Relaxed structures from a DFT study of Sn on N's site at the prismatic stacking fault on (11-20) in GaN (P63mc)

They can include metastable forms and reference structures, such as a clean host or a free molecule. Learned potentials proposed many of the starting structures, and made any amorphous part.

A guest at one site (Ga120N119Sn, charge -1), relaxed in r2SCAN:
240
Lattice="10.3685 0 0 0 11.0286 0 -2.5921 0 24.0629" pbc="T T T"
Ga -0.013 0.93 0.719
N 3.222 0.929 0.707
Ga 5.173 0.93 0.729
N 8.405 0.927 0.725
N 0.628 4.612 0.711
Ga 2.58 4.615 0.705
N 5.814 4.612 0.718
Ga 7.765 4.609 0.723
Ga -0.012 6.447 0.724
N 3.221 6.448 0.718
Ga 5.174 6.447 0.729
N 8.405 6.445 0.727
N 0.628 10.123 0.719
Ga 2.581 10.124 0.72
N 5.813 10.123 0.726
Ga 7.765 10.12 0.728
N 0.629 1.862 2.293
Ga 2.581 1.866 2.279
N 5.817 1.861 2.302
Ga 7.766 1.857 2.31
Ga -0.013 3.697 2.303
N 3.224 3.699 2.28
Ga 5.176 3.697 2.309
N 8.406 3.693 2.308
N 0.63 7.374 2.304
Ga 2.582 7.379 2.303
N 5.815 7.374 2.309
Ga 7.766 7.37 2.317
Ga -0.01 9.209 2.314
N 3.223 9.212 2.305
Ga 5.175 9.209 2.32
N 8.407 9.206 2.314
N 3.231 0.947 3.841
Ga -0.011 0.944 3.885
Ga 5.179 0.943 3.893
N 8.408 0.941 3.891
N 0.629 4.624 3.879
Ga 2.582 4.637 3.856
N 5.819 4.624 3.885
Ga 7.768 4.618 3.901
Ga -0.009 6.458 3.901
N 3.223 6.472 3.887
Ga 5.177 6.46 3.906
N 8.408 6.455 3.902
N 0.631 10.137 3.893
Ga 2.585 10.148 3.891
N 5.818 10.134 3.899
Ga 7.77 10.133 3.906
Ga 2.594 1.888 5.404
N 3.227 3.727 5.42
N 0.64 1.868 5.458
N 5.816 1.868 5.468
Ga 7.763 1.865 5.484
Ga -0.007 3.704 5.479
Ga 5.179 3.709 5.485
N 8.411 3.7 5.485
N 0.632 7.385 5.48
Ga 2.586 7.426 5.471
N 5.822 7.382 5.487
Ga 7.771 7.38 5.497
Ga -0.004 9.217 5.493
N 3.23 9.248 5.475
Ga 5.179 9.218 5.499
N 8.412 9.215 5.489
Ga -0.026 0.912 7.026
N 8.417 0.923 7.041
N 3.246 0.955 6.956
N 0.632 4.642 7.043
Ga 2.584 4.742 6.965
Ga 5.205 0.943 7.079
N 5.831 4.631 7.058
Ga 7.77 4.637 7.075
Ga -0.009 6.468 7.08
Ga 5.179 6.461 7.085
N 8.411 6.474 7.086
N 3.234 6.559 7.051
N 0.65 10.121 7.078
N 5.816 10.122 7.09
Ga 7.765 10.131 7.085
Ga 2.602 10.154 7.087
Ga 2.481 1.996 8.378
N 3.248 3.839 8.456
N 0.543 1.868 8.589
N 5.971 1.871 8.586
Ga 5.182 3.658 8.65
Ga 7.884 1.879 8.66
Ga 0.003 3.716 8.658
N 8.439 3.73 8.657
N 0.655 7.369 8.674
Ga 2.603 7.408 8.712
N 5.827 7.376 8.679
Ga 7.774 7.388 8.697
Ga 0.022 9.197 8.688
Ga 5.18 9.211 8.71
N 8.444 9.206 8.657
N 3.238 9.251 8.698
Ga 2.619 4.495 10.222
N 0.66 4.56 10.227
N 5.835 4.551 10.22
Ga 7.776 4.591 10.231
Ga 5.183 6.449 10.239
Ga 0.016 6.455 10.24
N 3.245 6.475 10.242
N 8.436 6.502 10.248
Ga 7.836 10.075 10.248
Ga 0.077 0.945 10.267
Ga 5.512 0.972 10.263
N 8.473 0.975 10.263
N 5.903 10.042 10.262
N 0.653 10.056 10.262
Ga 2.608 10.259 10.255
Sn 3.284 1.851 10.616
N 8.435 4.521 12.086
Ga 0.018 4.559 12.083
Ga 5.176 4.562 12.083
Ga 2.595 6.445 12.095
Ga 7.784 6.436 12.097
N 0.648 6.479 12.1
N 5.846 6.474 12.094
Ga -0.01 10.003 12.111
N 8.442 9.967 12.095
Ga 5.198 10.1 12.11
N 0.518 0.851 12.237
N 5.996 0.875 12.221
Ga 7.899 0.868 12.168
N 3.245 4.606 12.163
N 3.251 9.969 12.155
Ga 2.439 0.735 12.515
Ga 7.762 3.641 13.639
Ga -0.023 1.845 13.741
Ga 5.196 1.804 13.674
N 8.427 1.834 13.735
Ga 2.608 3.623 13.666
N 0.654 3.656 13.664
N 5.818 3.651 13.657
Ga -0.006 7.331 13.665
N 3.24 7.299 13.702
Ga 5.178 7.337 13.652
N 8.419 7.316 13.679
N 0.651 9.145 13.702
Ga 2.596 9.096 13.708
Ga 7.755 9.136 13.658
N 5.819 9.159 13.686
N 3.247 1.802 13.902
Ga 5.17 4.574 15.248
N 0.636 0.894 15.321
N 5.818 0.895 15.303
Ga 7.757 0.884 15.283
Ga -0.008 4.576 15.25
N 3.224 4.555 15.286
N 8.408 4.563 15.25
N 0.632 6.406 15.266
Ga 2.585 6.378 15.269
N 5.816 6.408 15.259
Ga 7.763 6.393 15.256
Ga -0.011 10.091 15.265
N 3.223 10.068 15.3
Ga 5.175 10.092 15.266
N 8.406 10.078 15.254
Ga 2.586 0.875 15.417
N 5.816 3.659 16.849
Ga 7.767 3.655 16.839
Ga -0.011 7.33 16.843
Ga 5.175 7.329 16.84
N 8.406 7.329 16.844
Ga 7.767 9.166 16.842
Ga -0.017 1.821 16.881
Ga 5.179 1.822 16.872
N 8.404 1.818 16.869
N 0.628 3.656 16.851
Ga 2.584 3.652 16.866
N 3.222 7.321 16.858
N 0.628 9.166 16.86
Ga 2.581 9.151 16.871
N 5.815 9.166 16.859
N 3.233 1.826 16.958
Ga 7.764 0.901 18.448
N -1.964 4.582 18.433
Ga -0.012 4.583 18.431
Ga 5.173 4.582 18.432
N 0.628 6.418 18.442
Ga 2.581 6.415 18.444
N 5.813 6.418 18.441
Ga 7.764 6.418 18.431
N -1.964 10.093 18.437
Ga -0.013 10.092 18.44
Ga 5.174 10.093 18.44
N 0.627 0.898 18.467
Ga 2.578 0.896 18.499
N 5.816 0.899 18.463
N 3.222 4.584 18.454
N 3.22 10.089 18.458
N -1.965 1.833 20.032
Ga -0.016 1.832 20.035
Ga 5.173 1.83 20.036
N 0.628 3.667 20.025
Ga 2.581 3.668 20.034
N 5.812 3.667 20.028
Ga 7.763 3.669 20.02
N -1.965 7.345 20.021
Ga -0.013 7.344 20.021
N 3.221 7.343 20.031
Ga 5.173 7.343 20.023
N 0.627 9.178 20.033
Ga 2.58 9.176 20.039
N 5.812 9.178 20.034
Ga 7.763 9.18 20.024
N 3.223 1.835 20.065
N 0.628 0.913 21.619
Ga 2.579 0.915 21.636
N 5.813 0.914 21.624
Ga 7.763 0.916 21.615
N -1.965 4.597 21.606
Ga -0.013 4.597 21.604
N 3.221 4.598 21.617
Ga 5.172 4.595 21.61
N 0.628 6.431 21.613
Ga 2.58 6.431 21.618
N 5.812 6.43 21.616
Ga 7.763 6.432 21.61
N -1.965 10.109 21.61
Ga -0.013 10.108 21.612
N 3.22 10.108 21.622
Ga 5.172 10.107 21.615
N -1.965 1.847 23.195
Ga -0.014 1.846 23.192
N 3.222 1.848 23.209
Ga 5.172 1.844 23.203
N 0.628 3.681 23.189
Ga 2.58 3.682 23.203
N 5.812 3.68 23.2
Ga 7.763 3.683 23.195
N -1.965 7.36 23.194
Ga -0.013 7.36 23.195
N 3.221 7.36 23.2
Ga 5.172 7.358 23.201
N 0.628 9.194 23.2
Ga 2.58 9.194 23.208
N 5.812 9.193 23.205
Ga 7.764 9.195 23.2

A guest at one site (Ga120N119Sn, charge -1), relaxed in r2SCAN:
240
Lattice="10.3685 0 0 0 11.0286 0 -2.5921 0 24.0629" pbc="T T T"
Ga -0.011 0.92 0.715
N 3.222 0.919 0.701
Ga 5.174 0.921 0.722
N 8.406 0.919 0.713
N 0.628 4.602 0.699
Ga 2.58 4.603 0.683
N 5.816 4.602 0.711
Ga 7.765 4.599 0.715
Ga -0.012 6.437 0.714
N 3.222 6.437 0.696
Ga 5.175 6.437 0.721
N 8.406 6.435 0.716
N 0.629 10.114 0.713
Ga 2.582 10.115 0.708
N 5.815 10.114 0.719
Ga 7.766 10.112 0.723
N 3.231 3.669 2.233
N 0.63 1.84 2.296
Ga 2.585 1.843 2.293
N 5.817 1.837 2.306
Ga 7.767 1.838 2.307
Ga -0.014 3.675 2.286
Ga 5.178 3.674 2.301
N 8.405 3.674 2.291
N 0.63 7.355 2.296
Ga 2.583 7.362 2.283
N 5.817 7.357 2.302
Ga 7.767 7.352 2.312
Ga -0.01 9.191 2.305
N 3.223 9.196 2.284
Ga 5.175 9.193 2.312
N 8.407 9.188 2.304
Ga 2.591 4.591 3.804
N 3.227 6.427 3.844
Ga -0.004 0.918 3.892
N 3.224 0.931 3.87
Ga 5.171 0.92 3.905
N 8.41 0.917 3.886
N 0.638 4.591 3.858
N 5.816 4.589 3.881
Ga 7.761 4.59 3.888
Ga -0.009 6.423 3.888
Ga 5.18 6.426 3.893
N 8.408 6.426 3.894
N 0.631 10.111 3.886
Ga 2.586 10.133 3.872
N 5.819 10.112 3.894
Ga 7.768 10.111 3.898
Ga -0.014 3.646 5.438
N 8.424 3.647 5.442
N 3.233 3.682 5.355
Ga 2.59 7.39 5.411
N 3.24 9.189 5.411
N 0.651 1.82 5.482
Ga 2.607 1.837 5.498
N 5.805 1.827 5.499
Ga 7.756 1.829 5.485
Ga 5.191 3.682 5.507
N 5.821 7.342 5.477
N 0.636 7.351 5.46
Ga 7.764 7.352 5.489
Ga -0.013 9.177 5.475
Ga 5.184 9.176 5.486
N 8.406 9.188 5.48
Ga 2.465 4.75 6.816
N 3.238 0.775 7.001
Ga -0.017 0.855 7.038
N 8.424 0.892 7.039
N 0.521 4.617 7.002
N 5.991 4.613 7.009
Ga 7.905 4.62 7.042
N 3.238 6.537 6.986
Ga 2.594 10.009 7.037
Ga 5.188 0.889 7.102
Ga 5.191 6.384 7.071
Ga -0.017 6.46 7.07
N 8.424 6.486 7.09
N 0.639 10.053 7.075
N 5.82 10.067 7.087
Ga 7.763 10.098 7.082
Ga 2.477 1.484 8.663
N 0.539 1.716 8.671
N 5.997 1.717 8.675
Ga 7.909 1.798 8.685
Ga 0.109 3.642 8.691
Ga 5.641 3.642 8.698
Sn 3.313 3.662 8.716
N 8.482 3.674 8.677
N 0.661 7.323 8.672
Ga 2.61 7.302 8.682
N 5.822 7.312 8.671
Ga 7.762 7.367 8.7
Ga 0.005 9.146 8.691
N 3.235 9.135 8.651
Ga 5.175 9.137 8.689
N 8.426 9.192 8.675
N 3.259 0.736 10.236
Ga 5.198 0.89 10.206
Ga -0.001 0.862 10.271
N 8.448 0.933 10.281
N 0.517 4.587 10.33
N 6.022 4.583 10.326
Ga 7.935 4.615 10.284
Ga 5.183 6.435 10.258
Ga 0.002 6.5 10.275
N 8.445 6.558 10.284
Ga 2.613 9.919 10.294
N 0.659 9.974 10.283
N 5.844 9.996 10.263
Ga 7.779 10.064 10.257
N 3.247 6.652 10.371
Ga 2.45 4.705 10.583
N 0.667 0.945 12.107
Ga 2.61 0.88 12.076
Ga 7.767 0.921 12.103
N 5.823 0.961 12.085
Ga 5.216 4.621 12.121
N 0.671 6.549 12.137
N 5.832 6.536 12.128
Ga 7.758 6.488 12.119
N 8.428 10.04 12.119
Ga 0.001 10.065 12.125
Ga 5.184 10.074 12.105
Ga -0.021 4.649 12.187
N 8.438 4.604 12.176
Ga 2.62 6.621 12.2
N 3.246 9.996 12.163
N 3.275 4.725 12.314
N 3.228 1.844 13.642
Ga 0.002 1.861 13.636
Ga 5.174 1.862 13.631
N 8.421 1.841 13.659
N 0.65 3.686 13.7
Ga 2.595 3.684 13.714
N 5.826 3.685 13.687
Ga 7.766 3.667 13.67
Ga -0.013 7.392 13.691
Ga 5.185 7.395 13.688
N 8.417 7.366 13.7
N 0.64 9.21 13.713
Ga 2.583 9.207 13.738
N 5.835 9.216 13.696
Ga 7.77 9.185 13.676
N 3.251 7.416 13.796
N 5.814 0.948 15.248
Ga 7.764 0.927 15.249
N 0.63 0.947 15.254
Ga 2.581 0.942 15.252
Ga -0.013 4.61 15.277
N 3.226 4.596 15.321
Ga 5.172 4.613 15.267
N 8.408 4.594 15.273
N 0.63 6.443 15.277
Ga 2.582 6.426 15.304
N 5.819 6.445 15.275
Ga 7.766 6.427 15.268
Ga -0.016 10.145 15.274
N 3.228 10.149 15.304
Ga 5.176 10.144 15.266
N 8.406 10.124 15.27
N 8.405 1.847 16.843
Ga -0.011 1.853 16.841
Ga 5.175 1.855 16.838
Ga 7.765 9.2 16.846
N 3.222 1.852 16.85
N 0.629 3.685 16.861
Ga 2.581 3.683 16.88
N 5.816 3.688 16.855
Ga 7.765 3.682 16.851
Ga -0.011 7.368 16.852
N 3.222 7.369 16.879
Ga 5.174 7.367 16.852
N 8.406 7.363 16.852
N 0.63 9.205 16.853
Ga 2.583 9.205 16.865
N 5.814 9.205 16.85
N 0.629 0.928 18.43
Ga 2.581 0.927 18.433
N 5.812 0.929 18.43
Ga 7.764 0.927 18.427
N -1.964 4.607 18.439
Ga -0.014 4.608 18.437
Ga 5.173 4.607 18.437
N 0.628 6.443 18.44
N 5.814 6.443 18.442
Ga 7.764 6.443 18.435
N -1.964 10.12 18.437
Ga -0.013 10.122 18.436
Ga 5.173 10.122 18.436
N 3.223 4.61 18.46
Ga 2.581 6.444 18.452
N 3.222 10.123 18.452
N -1.965 1.847 20.017
Ga -0.012 1.847 20.015
N 3.22 1.848 20.023
Ga 5.172 1.847 20.018
N 0.628 3.681 20.017
Ga 2.58 3.683 20.032
N 5.813 3.682 20.022
Ga 7.763 3.683 20.019
N -1.965 7.364 20.022
Ga -0.013 7.364 20.021
N 3.221 7.366 20.035
Ga 5.172 7.363 20.025
N 0.628 9.198 20.02
Ga 2.58 9.2 20.03
N 5.813 9.198 20.023
Ga 7.764 9.199 20.021
N 0.628 0.924 21.599
Ga 2.58 0.925 21.609
N 5.812 0.924 21.604
Ga 7.764 0.925 21.603
N -1.965 4.605 21.602
Ga -0.014 4.604 21.596
N 3.221 4.605 21.613
Ga 5.172 4.602 21.608
N 0.628 6.438 21.601
Ga 2.58 6.44 21.615
N 5.812 6.438 21.609
Ga 7.763 6.44 21.606
N -1.965 10.119 21.606
Ga -0.013 10.119 21.604
N 3.221 10.12 21.614
Ga 5.172 10.117 21.61
N -1.964 1.844 23.188
Ga -0.011 1.844 23.187
N 3.221 1.844 23.195
Ga 5.172 1.842 23.194
N 0.63 3.677 23.168
Ga 2.581 3.68 23.195
N 5.812 3.678 23.188
Ga 7.763 3.68 23.186
N -1.964 7.361 23.189
Ga -0.012 7.362 23.185
N 3.222 7.361 23.196
Ga 5.172 7.358 23.198
N 0.629 9.195 23.183
Ga 2.581 9.196 23.199
N 5.813 9.194 23.193
Ga 7.764 9.196 23.193

A guest at one site (Ga120N119Sn, charge -1), relaxed in r2SCAN:
240
Lattice="10.3685 0 0 0 11.0286 0 -2.5921 0 24.0629" pbc="T T T"
N 3.232 0.917 0.633
Ga -0.014 0.923 0.693
Ga 5.179 0.923 0.709
N 8.405 0.921 0.699
N 0.63 4.604 0.701
Ga 2.583 4.612 0.689
N 5.817 4.605 0.708
Ga 7.767 4.6 0.719
Ga -0.01 6.44 0.714
N 3.223 6.446 0.696
Ga 5.176 6.442 0.722
N 8.408 6.436 0.714
N 0.631 10.117 0.705
Ga 2.586 10.12 0.704
N 5.817 10.114 0.716
Ga 7.767 10.114 0.718
Ga 2.59 1.845 2.198
N 0.637 1.843 2.263
N 5.818 1.842 2.288
Ga 7.762 1.839 2.297
Ga -0.009 3.676 2.295
N 3.227 3.681 2.252
Ga 5.18 3.678 2.302
N 8.409 3.676 2.301
N 0.631 7.363 2.294
Ga 2.586 7.386 2.283
N 5.82 7.365 2.303
Ga 7.769 7.362 2.308
Ga -0.003 9.2 2.305
N 3.224 9.212 2.286
Ga 5.172 9.202 2.318
N 8.41 9.196 2.299
N 3.237 0.935 3.739
Ga -0.015 0.902 3.846
Ga 2.589 4.65 3.816
N 3.24 6.448 3.827
Ga 5.191 0.938 3.916
N 8.424 0.898 3.851
N 0.637 4.609 3.865
N 5.821 4.598 3.883
Ga 7.764 4.603 3.894
Ga -0.014 6.434 3.883
Ga 5.185 6.433 3.896
N 8.406 6.439 3.889
N 0.653 10.104 3.894
Ga 2.61 10.121 3.917
N 5.804 10.111 3.911
Ga 7.756 10.108 3.898
Ga 2.474 2.007 5.194
N 0.524 1.883 5.406
N 5.993 1.877 5.419
N 3.237 3.805 5.395
N 3.238 9.06 5.433
Ga 7.911 1.865 5.459
Ga -0.013 3.727 5.482
Ga 5.192 3.652 5.486
N 8.425 3.737 5.496
N 0.641 7.312 5.484
Ga 2.597 7.263 5.459
N 5.819 7.326 5.499
Ga 7.765 7.344 5.497
Ga -0.012 9.147 5.458
Ga 5.193 9.183 5.526
N 8.426 9.167 5.452
Ga 0.119 0.908 7.092
Ga 5.621 0.9 7.091
N 8.481 0.931 7.096
Sn 3.279 0.953 7.117
N 0.651 4.584 7.094
Ga 2.606 4.568 7.085
N 5.807 4.569 7.096
Ga 7.755 4.617 7.09
Ga 0 6.418 7.092
N 3.222 6.42 7.101
Ga 5.171 6.407 7.094
N 8.414 6.451 7.099
Ga 2.472 9.787 7.084
N 0.522 9.995 7.097
N 5.995 10.003 7.097
Ga 7.914 10.073 7.093
Ga 7.906 1.883 8.737
Ga 5.193 3.638 8.711
Ga -0.014 3.714 8.71
N 8.432 3.739 8.689
N 0.65 7.315 8.702
Ga 2.597 7.296 8.741
N 5.829 7.329 8.69
Ga 7.767 7.363 8.705
Ga -0.007 9.137 8.745
Ga 5.194 9.173 8.676
N 8.438 9.171 8.735
N 0.538 1.886 8.779
N 5.998 1.878 8.769
N 3.252 3.815 8.776
N 3.249 9.08 8.75
Ga 2.471 2.049 9.024
Ga 2.623 10.129 10.237
Ga -0.01 0.917 10.305
Ga 5.207 0.963 10.251
N 8.441 0.952 10.299
N 5.834 4.549 10.272
N 0.66 4.559 10.281
Ga 7.767 4.591 10.259
Ga 2.602 4.663 10.315
Ga -0.006 6.45 10.272
N 3.259 6.526 10.337
Ga 5.192 6.457 10.265
N 8.425 6.496 10.273
N 0.677 10.054 10.269
N 5.819 10.061 10.252
Ga 7.763 10.093 10.259
N 3.263 1.048 10.433
Ga 7.778 0.915 12.127
N 5.845 0.961 12.126
N 8.429 4.538 12.112
Ga 0.001 4.581 12.117
Ga 5.185 4.586 12.114
Ga 7.778 6.449 12.116
N 0.649 6.494 12.127
N 5.842 6.493 12.121
N 3.244 10.022 12.122
N 8.431 10.031 12.112
Ga 0.008 10.071 12.114
Ga 5.179 10.093 12.102
N 0.655 0.944 12.15
Ga 2.598 0.895 12.206
N 3.245 4.559 12.156
Ga 2.591 6.473 12.156
Ga -0.01 1.85 13.671
N 3.241 1.836 13.734
N 8.418 1.831 13.684
Ga 5.182 1.852 13.662
N 0.641 3.674 13.68
Ga 2.585 3.653 13.678
N 5.827 3.678 13.678
Ga 7.769 3.653 13.655
N 8.417 7.343 13.685
Ga -0.012 7.368 13.672
N 3.24 7.351 13.716
Ga 5.182 7.373 13.665
N 0.643 9.185 13.689
Ga 2.587 9.165 13.674
N 5.826 9.195 13.677
Ga 7.767 9.166 13.66
N 0.63 0.922 15.268
Ga 2.58 0.906 15.29
N 5.817 0.924 15.264
Ga 7.763 0.905 15.26
Ga -0.014 4.602 15.257
N 3.222 4.587 15.273
Ga 5.171 4.604 15.257
N 8.406 4.585 15.254
N 0.63 6.434 15.264
Ga 2.58 6.416 15.277
N 5.815 6.437 15.261
Ga 7.762 6.416 15.26
Ga -0.013 10.119 15.259
N 3.223 10.103 15.268
Ga 5.172 10.121 15.255
N 8.406 10.101 15.256
Ga -0.013 1.841 16.842
Ga 5.174 1.841 16.844
N 8.405 1.837 16.842
N 0.629 3.676 16.842
N 5.813 3.677 16.843
Ga 7.765 3.672 16.838
N 8.405 7.35 16.842
Ga -0.012 7.355 16.842
Ga 5.174 7.355 16.843
N 0.629 9.189 16.843
Ga 2.582 9.185 16.848
N 5.813 9.191 16.842
Ga 7.765 9.186 16.839
N 3.224 1.839 16.864
Ga 2.582 3.672 16.851
N 3.222 7.351 16.854
N 0.629 0.917 18.424
Ga 2.58 0.917 18.439
N 5.813 0.918 18.431
Ga 7.763 0.917 18.426
N -1.964 4.598 18.425
Ga -0.012 4.599 18.424
N 3.221 4.599 18.435
Ga 5.173 4.598 18.429
N 0.629 6.434 18.429
Ga 2.581 6.433 18.437
N 5.813 6.434 18.432
Ga 7.764 6.433 18.428
N -1.964 10.11 18.427
Ga -0.012 10.111 18.426
N 3.221 10.11 18.435
Ga 5.173 10.111 18.429
N -1.964 1.843 20.007
Ga -0.013 1.843 20.001
N 3.222 1.844 20.018
Ga 5.172 1.841 20.015
N 0.629 3.677 20.006
Ga 2.581 3.678 20.019
N 5.813 3.677 20.015
Ga 7.764 3.678 20.012
N -1.964 7.357 20.012
Ga -0.012 7.357 20.012
N 3.221 7.357 20.02
Ga 5.173 7.356 20.018
N 0.629 9.19 20.011
Ga 2.581 9.191 20.021
N 5.813 9.191 20.015
Ga 7.764 9.192 20.014
N 0.631 0.919 21.573
Ga 2.582 0.922 21.603
N 5.813 0.919 21.597
Ga 7.763 0.921 21.593
N -1.964 4.603 21.593
Ga -0.012 4.604 21.59
N 3.222 4.603 21.601
Ga 5.173 4.6 21.604
N 0.63 6.437 21.593
Ga 2.582 6.437 21.608
N 5.813 6.436 21.603
Ga 7.764 6.437 21.602
N -1.963 10.115 21.597
Ga -0.011 10.114 21.597
N 3.221 10.115 21.604
Ga 5.173 10.113 21.604
Ga -0.012 1.849 23.148
N -1.964 1.848 23.168
N 3.225 1.847 23.18
Ga 5.173 1.844 23.185
N 0.631 3.684 23.166
Ga 2.583 3.682 23.19
N 5.814 3.68 23.187
Ga 7.765 3.683 23.184
N -1.963 7.359 23.183
Ga -0.01 7.361 23.18
N 3.223 7.359 23.19
Ga 5.174 7.357 23.194
N 0.63 9.193 23.177
Ga 2.582 9.195 23.197
N 5.814 9.192 23.187
Ga 7.766 9.194 23.189

A guest at one site (Ga120N119Sn, charge -1), relaxed in r2SCAN:
240
Lattice="10.3685 0 0 0 11.0286 0 -2.5921 0 24.0629" pbc="T T T"
Ga 2.591 4.596 0.609
Ga -0.002 0.924 0.714
N 3.225 0.935 0.695
Ga 5.172 0.926 0.727
N 8.411 0.92 0.707
N 0.638 4.596 0.674
N 5.819 4.595 0.698
Ga 7.763 4.592 0.707
Ga -0.008 6.429 0.705
N 3.228 6.433 0.662
Ga 5.181 6.431 0.711
N 8.41 6.429 0.71
N 0.632 10.116 0.704
Ga 2.587 10.138 0.693
N 5.82 10.118 0.712
Ga 7.77 10.115 0.716
N 3.238 3.684 2.15
Ga 2.591 7.397 2.228
N 3.241 9.194 2.234
N 0.654 1.827 2.304
Ga 2.611 1.841 2.327
N 5.805 1.834 2.321
Ga 7.757 1.829 2.307
N 8.425 3.648 2.26
Ga -0.013 3.653 2.256
Ga 5.192 3.69 2.325
N 5.822 7.35 2.294
N 0.638 7.359 2.276
Ga 7.765 7.353 2.304
Ga -0.013 9.185 2.292
Ga 5.186 9.184 2.304
N 8.407 9.189 2.297
Ga 2.473 4.753 3.607
N 3.238 0.773 3.839
N 0.524 4.632 3.817
N 5.994 4.628 3.827
N 3.237 6.547 3.806
Ga -0.011 0.869 3.866
Ga 5.192 0.904 3.933
N 8.427 0.886 3.86
Ga 7.912 4.613 3.868
Ga 5.193 6.402 3.895
Ga -0.012 6.477 3.893
N 8.426 6.485 3.904
Ga 2.597 10.005 3.866
N 0.641 10.061 3.892
N 5.82 10.076 3.906
Ga 7.766 10.092 3.904
Ga 2.476 1.484 5.503
N 0.526 1.718 5.506
N 5.994 1.727 5.506
Ga 7.914 1.783 5.506
Ga 0.12 3.663 5.508
Sn 3.288 3.677 5.516
Ga 5.631 3.662 5.507
N 8.48 3.673 5.508
N 0.654 7.333 5.506
Ga 2.611 7.298 5.507
N 5.807 7.319 5.508
Ga 7.759 7.356 5.506
Ga 0.004 9.17 5.505
N 3.225 9.152 5.505
Ga 5.176 9.16 5.506
N 8.415 9.193 5.506
Ga -0.014 0.855 7.137
Ga 5.19 0.892 7.072
Ga 7.91 4.624 7.141
Ga 5.189 6.391 7.114
Ga -0.016 6.468 7.113
N 8.425 6.492 7.109
Ga 2.595 10.011 7.139
N 0.64 10.051 7.12
N 5.82 10.068 7.107
Ga 7.763 10.1 7.102
N 3.238 0.776 7.166
N 8.426 0.891 7.15
N 0.522 4.626 7.199
N 5.994 4.621 7.187
N 3.237 6.557 7.209
Ga 2.467 4.771 7.413
N 0.664 1.821 8.692
N 5.816 1.83 8.678
Ga 7.758 1.846 8.706
Ga 2.612 1.855 8.68
Ga 5.195 3.672 8.695
N 8.434 3.651 8.743
N 5.832 7.343 8.712
N 0.65 7.351 8.727
Ga 7.767 7.369 8.716
Ga -0.012 9.163 8.726
Ga 5.188 9.165 8.715
N 8.418 9.191 8.707
Ga -0.013 3.631 8.762
Ga 2.593 7.413 8.796
N 3.253 9.197 8.767
N 3.248 3.684 8.854
Ga 5.179 0.943 10.245
Ga 0.006 0.938 10.254
N 3.242 0.992 10.274
N 8.43 0.978 10.266
N 0.657 4.522 10.309
N 5.836 4.531 10.287
Ga 7.769 4.573 10.271
Ga 0.003 6.432 10.266
Ga 5.185 6.441 10.264
N 3.245 6.482 10.316
N 8.431 6.48 10.265
N 0.651 10.061 10.271
Ga 2.594 10.13 10.274
N 5.84 10.064 10.266
Ga 7.778 10.102 10.256
Ga 2.599 4.548 10.38
Ga 7.775 0.943 12.104
N 0.652 0.987 12.109
Ga 2.595 0.959 12.113
N 5.835 0.99 12.104
N 8.424 4.548 12.124
Ga -0.007 4.589 12.134
Ga 5.193 4.592 12.128
N 0.65 6.497 12.121
Ga 2.592 6.472 12.142
N 5.841 6.5 12.117
Ga 7.778 6.455 12.108
Ga 0 10.107 12.11
N 3.244 10.077 12.124
Ga 5.184 10.11 12.105
N 8.428 10.062 12.11
N 3.256 4.575 12.195
N 3.234 1.847 13.685
N 8.417 1.84 13.672
Ga -0.009 1.864 13.655
Ga 5.177 1.866 13.654
N 0.64 3.684 13.689
Ga 2.582 3.666 13.698
N 5.829 3.686 13.688
Ga 7.768 3.663 13.664
Ga -0.01 7.385 13.658
N 3.236 7.375 13.696
Ga 5.178 7.385 13.657
N 8.417 7.359 13.673
N 0.641 9.207 13.674
Ga 2.585 9.193 13.664
N 5.825 9.208 13.672
Ga 7.767 9.181 13.653
N 8.405 10.111 15.25
N 0.629 0.933 15.25
Ga 2.579 0.917 15.259
N 5.814 0.935 15.251
Ga 7.762 0.915 15.251
Ga -0.015 4.618 15.258
N 3.223 4.604 15.279
Ga 5.171 4.618 15.26
N 8.406 4.599 15.254
Ga 2.58 6.435 15.264
Ga 7.762 6.431 15.251
N 0.63 6.45 15.251
N 5.813 6.451 15.253
Ga -0.014 10.131 15.252
N 3.222 10.117 15.26
Ga 5.171 10.132 15.253
Ga -0.011 1.85 16.833
N 3.221 1.847 16.842
Ga 5.173 1.85 16.836
N 8.405 1.845 16.833
N 0.629 3.684 16.832
N 5.814 3.685 16.839
Ga 7.764 3.681 16.835
Ga -0.012 7.367 16.833
N 3.222 7.364 16.844
Ga 5.173 7.366 16.838
N 8.405 7.361 16.833
N 0.629 9.201 16.832
Ga 2.581 9.198 16.841
N 5.813 9.201 16.836
Ga 7.765 9.196 16.834
Ga 2.581 3.682 16.85
N 0.629 0.926 18.418
Ga 2.581 0.925 18.428
N 5.813 0.926 18.423
Ga 7.765 0.925 18.422
N -1.964 4.605 18.418
Ga -0.013 4.607 18.412
N 3.223 4.607 18.43
Ga 5.173 4.605 18.425
N 0.629 6.442 18.415
Ga 2.581 6.441 18.428
N 5.813 6.442 18.424
Ga 7.764 6.441 18.421
N -1.964 10.118 18.421
Ga -0.012 10.121 18.419
N 3.222 10.119 18.427
Ga 5.173 10.119 18.425
N -1.963 1.846 20.006
Ga -0.01 1.846 20.005
N 3.221 1.846 20.013
Ga 5.173 1.845 20.013
N 0.632 3.68 19.982
Ga 2.582 3.682 20.013
N 5.813 3.68 20.005
Ga 7.763 3.681 20.002
N -1.963 7.363 20.003
Ga -0.011 7.365 19.999
N 3.222 7.363 20.01
Ga 5.173 7.361 20.013
N 0.63 9.198 20
Ga 2.582 9.198 20.015
N 5.813 9.197 20.009
Ga 7.765 9.198 20.009
N 0.631 0.922 21.584
Ga 2.583 0.924 21.605
N 5.815 0.922 21.595
Ga 7.766 0.923 21.597
N -1.963 4.606 21.579
Ga -0.011 4.607 21.558
N 3.225 4.605 21.591
Ga 5.174 4.602 21.595
N 0.631 6.442 21.575
Ga 2.584 6.44 21.599
N 5.814 6.439 21.595
Ga 7.765 6.441 21.593
N -1.962 10.117 21.592
Ga -0.009 10.119 21.589
N 3.224 10.117 21.598
Ga 5.175 10.115 21.602
N 0.641 3.672 23.106
N -1.96 1.844 23.178
Ga -0.006 1.846 23.177
N 3.225 1.841 23.189
Ga 5.176 1.84 23.19
Ga 2.588 3.678 23.181
N 5.814 3.677 23.171
Ga 7.763 3.678 23.166
N -1.961 7.36 23.175
Ga -0.008 7.367 23.162
N 3.225 7.361 23.181
Ga 5.176 7.355 23.192
N 0.632 9.201 23.167
Ga 2.585 9.198 23.193
N 5.816 9.192 23.184
Ga 7.768 9.195 23.185
